Relaxed surfaces of GaAl3As4 (P63mc)

Miller indices refer to the conventional cell with roughly a = 8.0 Å, c = 6.6 Å. A slab's termination, or an adsorbate's site, needn't be the most stable one. Unless it was free, the lattice is the bulk crystal's, which may come from another functional.

A (10-10) slab (12 Al, 16 As and 4 Ga atoms), relaxed in r2SCAN:
32
Lattice="6.5869 0 0 0 8.0085 0 0 0 25.5043" pbc="T T F"
As 0.744 0 6.765
As 0.741 4.004 6.753
Al 2.965 0 7.517
Ga 2.953 4.004 7.51
Al 0.134 2.005 8.045
Al 0.134 6.004 8.045
As 4.196 2.006 8.128
As 4.196 6.003 8.128
As 0.872 2.002 10.417
As 0.872 6.007 10.417
Al 3.339 2.005 10.475
Al 3.339 6.004 10.475
Al 0.066 0 11.581
As 4.183 0 11.606
Ga 0.062 4.004 11.577
As 4.179 4.004 11.608
As 0.885 0 13.896
Ga 3.355 0 13.927
As 0.889 4.004 13.898
Al 3.359 4.004 13.924
Al 0.046 2 15.029
Al 0.046 6.009 15.029
As 4.165 2.003 15.087
As 4.165 6.006 15.087
As 0.903 1.998 17.377
As 0.903 6.01 17.377
Al 3.428 1.999 17.459
Al 3.428 6.009 17.459
Ga 6.247 0 17.994
Al 6.258 4.004 17.987
As 4.037 4.004 18.739
As 4.035 0 18.751

A (10-10) slab (12 Al, 16 As and 4 Ga atoms), relaxed in r2SCAN:
32
Lattice="6.5869 0 0 0 8.0085 0 0 0 25.5006" pbc="T T F"
As 0.745 2.001 6.742
As 0.745 6.008 6.742
Al 2.966 2.003 7.511
Al 2.966 6.005 7.511
Ga 0.148 0 8.042
Al 0.14 4.004 8.037
As 4.193 0 8.121
As 4.201 4.004 8.117
As 0.871 0 10.427
As 0.86 4.004 10.413
Al 3.337 0 10.465
Ga 3.325 4.004 10.471
Al 0.061 2.006 11.577
As 4.18 2.003 11.606
Al 0.061 6.003 11.577
As 4.18 6.006 11.606
As 0.887 2.003 13.894
Al 3.355 2.006 13.923
As 0.887 6.006 13.894
Al 3.355 6.003 13.923
Al 0.044 0 15.035
Ga 0.032 4.004 15.029
As 4.165 0 15.073
As 4.153 4.004 15.087
As 0.9 0 17.38
As 0.908 4.004 17.384
Ga 3.442 0 17.458
Al 3.434 4.004 17.464
Al 6.26 2.003 17.99
Al 6.26 6.005 17.99
As 4.038 2.001 18.759
As 4.038 6.008 18.759

A (11-20) slab (18 Al, 24 As and 6 Ga atoms), relaxed in r2SCAN:
48
Lattice="6.5869 0 0 0 13.8712 0 0 0 25.9571" pbc="T T F"
As 0.812 1.269 6.82
As 4.106 12.602 6.82
Al 3.046 0.759 7.493
Al 6.34 13.112 7.493
As 0.775 4.742 8.75
As 4.068 9.129 8.75
Al 0.141 2.378 8.915
Al 3.434 11.493 8.915
As 4.209 2.315 8.972
As 0.915 11.556 8.972
Ga 2.994 4.365 9.426
Ga 6.287 9.506 9.426
Al 0.068 5.702 10.88
Al 3.361 8.17 10.88
Al 3.371 1.138 11.011
As 0.896 1.179 10.964
As 4.172 5.818 10.963
As 0.879 8.053 10.963
Al 0.078 12.733 11.011
As 4.189 12.692 10.964
Ga 0.087 2.33 12.979
As 4.196 2.344 12.979
As 0.872 4.663 12.979
Al 3.343 4.66 12.979
Al 0.049 9.212 12.979
As 4.165 9.209 12.979
As 0.903 11.527 12.979
Ga 3.38 11.541 12.979
Al 3.371 1.138 14.946
Al 0.078 12.733 14.946
As 0.896 1.179 14.993
As 4.172 5.818 14.994
As 0.879 8.053 14.994
As 4.189 12.692 14.993
Al 0.068 5.702 15.077
Al 3.361 8.17 15.077
Ga 2.994 4.365 16.531
Ga 6.287 9.506 16.531
As 4.209 2.315 16.985
Al 0.141 2.378 17.042
Al 3.434 11.493 17.042
As 0.915 11.556 16.985
As 0.775 4.742 17.207
As 4.068 9.129 17.207
Al 3.046 0.759 18.464
Al 6.34 13.112 18.464
As 0.812 1.269 19.137
As 4.106 12.602 19.137

A (21-30) slab (24 Al, 32 As and 8 Ga atoms), relaxed in r2SCAN:
64
Lattice="6.5869 0 0 0 21.1885 0 0 0 23.5565" pbc="T T F"
As 0.818 0.85 6.777
As 0.817 11.448 6.78
As 4.124 8.96 7.262
As 4.126 19.549 7.266
Al 3.053 0.479 7.53
Al 3.06 11.085 7.538
Ga 6.375 9.562 7.825
Al 6.378 20.155 7.827
As 0.782 4.612 8.03
As 0.786 15.209 8.027
Al 0.147 2.322 8.636
Al 0.157 12.919 8.648
As 4.215 2.27 8.711
As 4.228 12.863 8.72
Ga 3 4.366 8.767
Al 3.013 14.952 8.774
Al 3.364 8.357 9.516
Al 3.368 18.944 9.519
As 0.883 8.288 9.592
As 0.885 18.878 9.583
Al 0.082 5.963 9.938
Ga 0.087 16.547 9.945
As 4.187 6.07 10.008
As 4.185 16.662 10.011
As 0.896 1.503 10.87
Al 3.377 1.501 10.941
As 0.89 12.099 10.882
Ga 3.37 12.091 10.958
Al 0.069 9.818 11.346
Al 0.07 20.407 11.342
As 4.179 9.801 11.363
As 4.179 20.402 11.353
As 0.886 5.333 12.194
Al 3.362 5.316 12.21
As 0.886 15.921 12.203
Al 3.363 15.916 12.214
Ga 0.077 3.044 12.599
Al 0.084 13.634 12.615
As 4.183 3.035 12.674
As 4.19 13.631 12.686
As 0.893 9.064 13.548
As 0.892 19.661 13.546
Al 3.375 9.172 13.618
Ga 3.38 19.776 13.611
Al 0.07 6.778 14.04
As 4.176 6.847 13.965
Al 0.075 17.379 14.038
As 4.178 17.445 13.974
Al 6.307 0.183 14.783
As 0.934 2.271 14.837
Ga 6.293 10.769 14.789
As 0.921 12.865 14.845
Al 3.451 2.215 14.908
Al 3.44 12.813 14.92
As 4.075 10.523 15.527
As 4.079 21.115 15.529
Ga 3.082 5.573 15.732
Al 3.085 16.168 15.73
Al 6.353 4.05 16.019
Al 6.346 14.655 16.027
As 0.831 6.174 16.294
As 0.832 16.774 16.29
As 4.111 3.687 16.777
As 4.111 14.285 16.78

A (20-23) slab (36 Al, 48 As and 12 Ga atoms), relaxed in r2SCAN with the first 32 atoms held:
96
Lattice="8.0085 0 0 4.0043 24.6266 0 0 0 23.7581" pbc="T T F"
As 2.003 9.041 10.686
As 6.005 9.041 10.686
As 4.004 21.356 10.685
As 8.009 21.352 10.68
Al 2.004 0.978 10.912
Al 6.004 0.978 10.912
Ga 4.004 13.287 10.908
Al 8.009 13.288 10.914
As 4.004 2.393 10.989
As 8.009 2.396 10.995
As 6.007 14.711 10.994
As 10.01 14.711 10.994
Al 2 6.644 11.223
Al 6.009 6.644 11.223
Ga 4.004 18.955 11.217
Al 8.009 18.961 11.221
As 4.004 6.113 12.54
As 8.009 6.108 12.535
As 6.007 18.425 12.541
As 10.01 18.425 12.541
Al 2 10.361 12.768
Al 6.009 10.361 12.768
As 8.009 11.777 12.844
Al 4.004 22.672 12.769
Ga 8.009 22.67 12.763
As 6.005 24.094 12.849
As 10.012 24.094 12.849
As 4.004 11.779 12.85
Ga 4.004 3.712 13.072
Al 8.009 3.718 13.076
Al 6.004 16.028 13.078
Al 10.013 16.028 13.078
As 0.734 2.726 6.834
As 6.737 15.03 6.838
As 9.279 15.029 6.839
As 3.265 2.711 6.851
As 4.017 8.417 7.086
As 7.989 8.396 7.065
As 5.997 20.696 7.073
As 10.021 20.724 7.082
Ga 8.015 19.557 7.724
Al 5.999 7.218 7.762
Al 2.002 7.294 7.766
Al 3.999 19.519 7.769
Al 0.129 0.731 8.022
Ga 3.873 0.695 7.971
Al 6.142 13.045 8.031
Al 9.874 13.045 8.034
As 4.004 12.057 8.715
As 10.009 24.367 8.729
As 8.008 11.826 8.907
As 6.001 24.143 8.906
Al 3.909 3.86 9
Ga 8.093 3.861 8.974
Al 6.096 16.171 8.979
Al 9.92 16.168 8.98
As 6.001 5.196 9.094
As 4.002 17.494 9.084
As 1.998 5.351 9.188
As 8.01 17.652 9.201
Ga 8.007 9.397 9.312
Al 4.005 9.547 9.27
Al 6.008 21.717 9.308
Al 10.007 21.844 9.277
As 4.005 15.449 14.348
As 8.008 15.43 14.348
As 6.006 3.116 14.361
As 2.004 3.16 14.36
Al 4.009 7.375 14.679
Ga 8.006 7.372 14.715
As 1.995 8.802 14.677
As 6.015 8.809 14.681
Al 5.987 19.7 14.67
Al 10.027 19.694 14.715
As 3.993 21.136 14.685
As 8.021 21.107 14.68
Al 6.001 0.683 15.044
Ga 8.006 12.98 15.045
Al 2.004 0.779 15.071
Al 4.005 13.074 15.089
Al 2.008 4.928 16.021
Al 6.003 4.901 16
Ga 4.008 17.229 16.007
Al 8.006 17.222 15.972
Al 2.721 10.559 16.195
Al 5.285 10.563 16.2
Ga 4.798 22.894 16.187
Al 7.303 22.88 16.164
As 7.976 0.46 16.445
As 4.035 0.464 16.46
As 6.047 12.776 16.469
As 9.968 12.773 16.464
As 6.009 18.356 16.742
As 4.014 6.042 16.753
As 8.001 6.027 16.778
As 10.008 18.338 16.763
